Relaxed surfaces of Zr8C2N3 (C2/m)

Miller indices refer to the conventional cell with roughly a = 10.8 Å, b = 6.6 Å, c = 5.7 Å, beta = 91.4°. A slab's termination, or an adsorbate's site, needn't be the most stable one. Unless it was free, the lattice is the bulk crystal's, which may come from another functional.

A (310) slab (8 C, 12 N and 32 Zr atoms), relaxed in r2SCAN:
52
Lattice="5.6343 0 0 0.1321 11.2323 0 0 0 28.4062" pbc="T T F"
Zr 1.143 0.913 7.777
Zr 3.874 10.733 8.503
N 2.887 1.537 8.773
Zr 1.092 9.276 9.109
Zr 1.866 3.574 9.162
N 0.051 0.007 9.418
Zr 4.792 2.084 9.922
Zr 3.843 7.775 9.947
C 5.642 4.19 10.068
N 2.976 9.786 10.27
Zr 1.866 0.643 10.687
Zr 1.081 6.205 10.736
C 0.149 8.251 10.846
Zr 4.904 10.434 11.441
Zr 3.937 4.847 11.517
N 2.977 6.888 11.814
C 0.047 1.33 11.939
Zr 1.995 8.941 12.136
Zr 1.08 3.374 12.182
N 0.175 5.449 12.589
Zr 4.897 7.536 13.002
Zr 3.843 1.967 13.099
N 2.97 4.027 13.396
C 0.19 9.609 13.385
Zr 2.003 6.046 13.718
Zr 1.009 0.438 13.816
Zr 4.89 4.7 14.591
Zr 4.028 10.324 14.688
N 2.928 1.111 15.01
C 0.207 6.76 15.021
Zr 2.056 3.171 15.307
Zr 1.134 8.834 15.404
N 0.221 10.921 15.817
Zr 4.819 1.763 16.224
Zr 4.036 7.428 16.271
C 0.217 3.808 16.468
N 3.054 9.482 16.592
Zr 1.962 0.291 16.89
Zr 1.126 5.936 16.965
C 0.247 8.118 17.56
Zr 4.032 4.494 17.719
Zr 4.949 10.165 17.67
N 3.055 6.584 18.136
C 0.256 0.948 18.339
Zr 1.106 3.053 18.484
Zr 2.188 8.594 18.459
N 0.213 5.131 18.988
Zr 4.033 1.564 19.245
Zr 4.939 7.094 19.297
N 3.011 3.6 19.633
Zr 2.156 5.636 19.903
Zr 4.756 4.224 20.629

A (20-1) slab (12 C, 18 N and 48 Zr atoms), relaxed in r2SCAN:
78
Lattice="8.3629 0 0 -3.1913 12.0935 0 0 0 26.8075" pbc="T T F"
N 8.087 0.125 7.531
Zr 7.418 2.045 7.935
Zr 3.048 11.366 7.935
Zr 0.326 5.275 8
Zr 1.58 8.207 8.001
Zr 4.516 1.649 9.224
Zr -1.303 7.701 9.159
C -0.298 3.712 9.302
Zr 5.846 4.663 9.296
C 2.277 9.745 9.298
Zr 0.068 10.689 9.291
N 2.49 0.737 9.479
N 3.771 3.763 9.487
C 0.859 6.784 9.462
N 5.056 6.77 9.479
N -2.003 9.785 9.478
Zr -2.742 11.904 9.503
C 6.569 0.771 9.583
Zr 3.044 5.848 9.671
Zr 1.763 2.83 9.827
Zr 4.326 8.875 9.827
Zr 7.177 2.349 11.081
Zr 0.071 5.314 11.09
Zr 1.375 8.369 11.092
Zr 2.653 11.333 11.08
N 6.317 4.47 11.389
N 0.52 10.489 11.376
Zr 2.861 0.533 11.818
Zr 4.18 3.624 11.823
Zr 5.434 6.572 11.817
Zr -1.607 9.655 11.812
Zr 8.25 0.049 13.098
Zr 2.476 6.092 13.068
Zr 1.216 3.061 13.203
Zr 3.79 9.104 13.194
C 5.965 8.176 13.34
C 3.389 2.128 13.367
N 7.505 2.168 13.404
N 0.425 5.172 13.403
N 1.728 8.213 13.404
N 3.011 11.217 13.404
C -1.236 11.257 13.44
C 4.55 5.208 13.468
Zr 6.725 4.28 13.614
Zr 0.937 10.324 13.605
Zr 5.457 1.242 13.71
Zr -0.324 7.293 13.74
Zr 2.483 0.758 14.99
Zr 3.759 3.73 14.996
Zr 5.081 6.813 14.991
Zr -2.028 9.76 14.984
N 1.633 2.896 15.431
N 4.199 8.914 15.419
Zr -0.5 2.052 15.727
Zr 0.777 5.016 15.715
Zr 2.081 8.071 15.718
Zr 3.338 11.036 15.727
Zr 6.189 4.51 16.981
Zr 0.389 10.554 16.98
Zr -0.892 7.537 17.137
C 7.138 0.52 17.224
N 2.854 0.555 17.329
Zr 4.894 1.48 17.304
N 4.156 3.599 17.329
C 1.293 6.601 17.345
N 5.46 6.615 17.328
N -1.618 9.622 17.321
Zr 2.084 2.696 17.517
C -0.124 3.64 17.51
Zr 4.67 8.721 17.512
C 2.451 9.672 17.505
Zr 3.455 5.683 17.649
Zr -2.363 11.735 17.584
Zr 0.573 5.177 18.807
Zr 1.826 8.109 18.807
Zr 7.467 2.018 18.873
Zr 3.097 11.339 18.873
N 5.619 1.166 19.277

A (001) slab (4 C, 6 N and 16 Zr atoms), relaxed in r2SCAN:
26
Lattice="6.2993 0 0 -2.8665 5.6094 0 0 0 26.2652" pbc="T T F"
N 0.787 1.595 8.068
Zr 0.581 3.537 8.349
Zr 5.34 0.612 8.561
Zr 2.115 0.608 9.389
Zr 3.883 3.457 9.475
C 4.041 1.389 10.274
C -0.382 4.066 10.276
N -2.771 5.546 10.316
Zr -0.207 2.017 11.278
Zr 1.546 4.857 11.261
Zr -1.653 4.867 12.148
Zr 2.977 2.044 12.222
N 1.03 1.29 13.121
N 2.758 4.102 13.144
Zr 0.811 3.349 14.043
Zr 5.441 0.525 14.117
Zr 2.241 0.536 15.004
Zr 3.994 3.375 14.987
N -2.608 5.455 15.949
C 4.169 1.326 15.989
C -0.254 4.003 15.991
Zr -0.095 1.936 16.79
Zr 1.672 4.785 16.876
Zr -1.553 4.781 17.704
Zr 3.207 1.855 17.916
N 3 3.798 18.197

A (110) slab (4 C, 6 N and 16 Zr atoms), relaxed in r2SCAN:
26
Lattice="5.6343 0 0 0.1321 6.298 0 0 0 24.8752" pbc="T T F"
Zr 1.827 2.887 7.676
Zr 1.138 6.03 7.72
C 5.632 3.96 8.074
N 2.822 0.878 8.259
Zr 4.772 2.01 8.958
Zr 3.914 5.272 8.982
N 0.046 0.003 9.631
Zr 1.862 1.124 10.342
Zr 1.068 4.283 10.303
N 2.989 5.444 11.024
C 5.669 2.384 11.091
Zr 4.76 0.325 11.716
Zr 3.815 3.484 11.76
Zr 2.083 5.678 13.115
Zr 1.007 2.539 13.16
C 0.097 0.481 13.784
N 2.909 3.718 13.851
Zr 3.904 1.74 14.533
Zr 4.831 4.879 14.572
N 0.086 2.861 15.244
Zr 0.995 0.854 15.917
Zr 1.984 3.891 15.894
N 2.945 1.986 16.616
C 0.267 5.203 16.801
Zr 4.761 3.132 17.155
Zr 4.072 6.276 17.2

A (11-1) slab (6 C, 9 N and 24 Zr atoms), relaxed in r2SCAN:
39
Lattice="6.2993 0 0 2.7483 7.8984 0 0 0 26.4911" pbc="T T F"
Zr 7.309 3.059 7.658
C 2.206 5.046 8.122
Zr 4.033 3.864 8.183
N 0.868 1.092 8.473
Zr 6.455 5.964 8.52
Zr 3.286 6.883 8.973
N 6.191 3.939 9.229
Zr 2.741 1.176 9.455
Zr 5.822 1.865 10.103
N 5.232 6.928 10.198
C 3.812 2.998 10.264
Zr 1.888 4.212 10.448
Zr 5.078 4.819 11.008
Zr 7.148 7.114 11.471
Zr 4.074 7.705 12.128
C 5.692 1.048 12.203
N 6.965 4.991 12.264
Zr 3.635 2.178 12.423
Zr 6.771 2.867 13.06
N 3.315 0.034 13.246
Zr 2.607 5.099 13.431
Zr 5.743 5.788 14.068
N 2.413 2.975 14.228
C 3.685 6.918 14.288
Zr 5.304 0.261 14.363
Zr 2.23 0.852 15.02
Zr 4.3 3.147 15.483
Zr 7.49 3.754 16.043
C 5.566 4.968 16.227
N 4.146 1.038 16.293
Zr 3.556 6.101 16.388
Zr 6.637 6.79 17.036
N 3.187 4.027 17.262
Zr 6.092 1.083 17.518
Zr 2.923 2.002 17.971
N 8.51 6.874 18.018
Zr 5.345 4.101 18.308
C 7.171 2.92 18.369
Zr 2.068 4.906 18.834

A (201) slab (6 C, 9 N and 24 Zr atoms), relaxed in r2SCAN with the first 13 atoms held:
39
Lattice="6.5764 0 0 -3.2882 7.8805 0 0 0 25.2693" pbc="T T F"
Zr -1.685 4.042 11.34
Zr 1.685 4.042 11.34
N 1.65 1.696 11.628
N 4.926 1.696 11.628
C 0 5.569 11.552
C 3.288 5.704 11.705
Zr -1.603 7.231 11.917
Zr 1.603 7.231 11.917
Zr 3.288 1.822 13.192
Zr 0 1.93 13.168
N 0 7.516 13.549
Zr 3.288 5.221 13.929
Zr 0 5.328 13.905
Zr 1.632 0.325 7.646
Zr 4.945 0.325 7.646
C 3.288 1.867 7.558
C 0 1.959 7.701
Zr 1.708 3.46 8.043
Zr 4.869 3.46 8.043
N -1.645 5.923 8.001
N 1.645 5.923 8.001
Zr 3.288 5.982 9.319
Zr 0 6.055 9.273
N 3.288 3.784 9.644
Zr 0 1.527 10.075
Zr 3.288 1.559 10.052
Zr -1.622 7.792 15.164
Zr 1.622 7.792 15.164
C 0 1.488 15.382
C 3.288 1.597 15.505
N -1.628 5.473 15.543
N 1.628 5.473 15.543
Zr 1.621 3.127 15.75
Zr 4.955 3.127 15.75
Zr 3.288 5.768 16.895
Zr 0 5.528 16.988
N 0 3.458 17.335
Zr 3.288 0.986 17.516
Zr 0 1.399 17.62

A (101) slab (10 C, 15 N and 40 Zr atoms), relaxed in r2SCAN with the first 26 atoms held:
65
Lattice="6.5764 0 0 0 12.2556 0 0 0 26.3384" pbc="T T F"
Zr 0 2.712 11.05
Zr 3.288 2.807 10.994
Zr 1.603 8.762 10.978
Zr 4.973 8.762 10.978
C 0 7.07 11.153
C 3.288 7.246 11.255
Zr 1.685 5.553 11.43
Zr 4.891 5.553 11.43
Zr 0 11.509 11.415
Zr 3.288 11.604 11.359
N 1.65 3.416 12.439
N 4.926 3.416 12.439
N 0 9.544 12.439
Zr 1.685 1.279 13.447
Zr 4.891 1.279 13.447
Zr 3.288 7.484 13.519
Zr 0 7.579 13.463
C 3.288 11.842 13.622
C 0 12.018 13.725
Zr 0 4.12 13.828
Zr 3.288 4.025 13.884
Zr 1.603 10.325 13.9
Zr 4.973 10.325 13.9
N 3.288 2.06 14.908
N 1.638 8.188 14.908
N 4.939 8.188 14.908
N 0 12.064 7.653
N 1.598 5.966 8.015
N 4.978 5.966 8.015
C 3.288 2.325 8.449
Zr 1.718 3.94 8.545
Zr 4.858 3.94 8.545
Zr 0 10.311 8.597
Zr 3.288 10.205 8.731
Zr 1.553 0.795 8.752
Zr 5.023 0.795 8.752
C 0 2.495 8.78
Zr 0 6.941 8.762
Zr 3.288 6.744 8.892
N 1.635 10.904 9.911
N 4.941 10.904 9.911
N 3.288 4.77 9.972
Zr 3.288 0.072 15.924
Zr 1.605 6.065 15.963
Zr 4.971 6.065 15.963
Zr 0 12.236 15.975
C 0 4.382 16.062
C 3.288 4.552 16.164
Zr 0 8.801 16.347
Zr 3.288 8.857 16.303
Zr 1.68 2.815 16.355
Zr 4.897 2.815 16.355
N 1.647 0.715 17.403
N 4.929 0.715 17.403
N 0 6.805 17.462
Zr 3.288 4.574 18.322
Zr 0 4.763 18.282
Zr 1.648 10.78 18.347
Zr 4.929 10.78 18.347
Zr 0 1.346 18.648
Zr 3.288 1.297 18.696
C 3.288 9.188 18.67
Zr 1.584 7.711 18.807
Zr 4.993 7.711 18.807
C 0 9.281 18.778
